Relaxed structures from a DFT study of the aqueous cleavage of the Si-O bond of Si(OH)2-O in the ring Si(OH)2O(Si(OH)2O)2 (a cluster model of strained SiO2) by F⁻; 3 further explicit waters

They can include metastable forms and fragments. Learned potentials proposed many of the starting structures.

The reactants' complex (1 F, 12 H, 12 O and 3 Si atoms, charge -1, singlet), relaxed in B3LYP-D4 in a continuum of water:
28
pbc="F F F"
O -2.48 -0.215 -1.428
Si -1.881 0.396 -0.062
O -3.145 1.125 0.668
O -0.661 1.464 -0.336
Si 0.961 1.447 -0.049
O 1.387 2.617 0.999
O 1.803 1.704 -1.401
O 1.259 -0.034 0.605
Si 0.305 -1.13 1.378
O 0.693 -2.652 1.01
O 0.472 -0.984 2.991
O -1.228 -0.763 0.904
F -0.739 -1.402 -2.787
O 0.288 -3.381 -1.494
O 0.434 1.749 3.454
O 1.103 0.257 -3.495
H -1.813 -0.709 -2.014
H -3.002 1.566 1.518
H 1.095 2.455 1.927
H 1.548 1.174 -2.214
H 0.558 -2.949 0.06
H 0.455 -0.052 3.315
H 1.117 -3.605 -1.943
H -0.096 -2.614 -2.012
H -0.472 2.063 3.612
H 0.939 2.046 4.228
H 0.376 -0.382 -3.237
H 0.723 0.808 -4.196

The products' complex (1 F, 12 H, 12 O and 3 Si atoms, charge -1, singlet), relaxed in B3LYP-D4 in a continuum of water:
28
pbc="F F F"
O 2.884 -2.24 0.59
Si 1.659 -1.175 0.756
O 1.043 -1.303 2.26
O 0.568 -1.587 -0.374
Si -0.857 -1.372 -1.147
O -0.803 -2.113 -2.606
O -2.068 -2.126 -0.373
O -1.116 0.228 -1.349
Si 1.519 1.828 0.159
O -0.05 1.815 0.371
O 2.039 2.352 -1.3
O 2.18 0.348 0.476
F 2.278 2.817 1.196
O 0.415 1.473 -3.306
O -3.037 -0.931 1.806
O -0.892 0.574 2.499
H 3.644 -2.176 1.187
H 0.335 -0.646 2.492
H -0.095 -1.865 -3.219
H -2.454 -1.689 0.437
H -0.755 0.876 -0.641
H 1.49 2.084 -2.081
H -0.252 1.021 -2.74
H -0.073 2.178 -3.76
H -3.777 -0.345 1.586
H -2.307 -0.328 2.102
H -0.917 1.163 3.268
H -0.602 1.14 1.71

An intermediate (1 F, 12 H, 12 O and 3 Si atoms, charge -1, singlet), relaxed in B3LYP-D4 in a continuum of water:
28
pbc="F F F"
O 0.906 1.446 -2.37
Si -0.23 1.471 -1.194
O -1.056 2.852 -1.51
O -1.235 0.17 -1.333
Si -1.506 -1.045 -0.254
O -3.005 -0.915 0.382
O -1.447 -2.489 -0.997
O -0.365 -0.921 0.898
Si 0.613 0.261 1.567
O -0.136 1.347 2.628
O 2.262 0.187 1.181
O 0.392 1.42 0.284
F 0.939 -0.781 2.929
O 1.044 -2.803 -1.998
O 2.548 -0.544 -1.435
O -2.807 1.449 1.786
H 1.604 0.766 -2.205
H -1.827 3.05 -0.96
H -3.101 -0.089 0.919
H -0.558 -2.691 -1.395
H -0.144 1.026 3.542
H 2.757 -0.395 1.776
H 1.596 -2.015 -1.77
H 1.505 -3.556 -1.598
H 3.477 -0.614 -1.699
H 2.555 -0.294 -0.474
H -1.877 1.5 2.111
H -2.905 2.208 1.191

A reactant or product on its own (6 H, 9 O and 3 Si atoms, singlet), relaxed in B3LYP-D4 in a continuum of water:
18
pbc="F F F"
O -1.365 0.629 2.575
Si -0.656 -0.377 1.513
O -0.654 -1.864 2.163
O 0.905 0.008 1.212
Si 1.761 0.361 -0.142
O 2.488 1.808 -0.048
O 3.003 -0.659 -0.368
O 0.673 0.294 -1.368
Si -0.931 -0.03 -1.479
O -1.759 1.186 -2.164
O -1.233 -1.283 -2.465
O -1.417 -0.318 0.061
H -1.578 1.537 2.313
H -1.453 -2.209 2.589
H 1.957 2.606 0.093
H 2.837 -1.61 -0.444
H -1.753 2.063 -1.753
H -0.823 -2.143 -2.287

A reactant or product on its own (1 F, 7 H, 9 O and 3 Si atoms, singlet), relaxed in B3LYP-D4 in a continuum of water:
20
pbc="F F F"
O 2.779 -0.649 1.58
Si 2.041 -0.715 0.131
O 3.289 -0.799 -0.907
O 1.008 -1.99 0.008
O 1.103 0.57 -0.167
Si -0.13 1.58 0.123
O 0.163 2.215 1.595
O -0.267 2.7 -1.051
O -1.534 0.768 0.095
Si -2.438 -0.555 -0.113
O -1.59 -1.799 -0.691
O -3.758 -0.28 -1.013
F -3.047 -0.916 1.329
H 2.243 -0.614 2.386
H 3.117 -0.841 -1.86
H 1.329 -2.891 0.17
H -0.441 2.879 1.96
H 0.441 3.352 -1.171
H -0.639 -1.915 -0.442
H -3.668 -0.098 -1.961
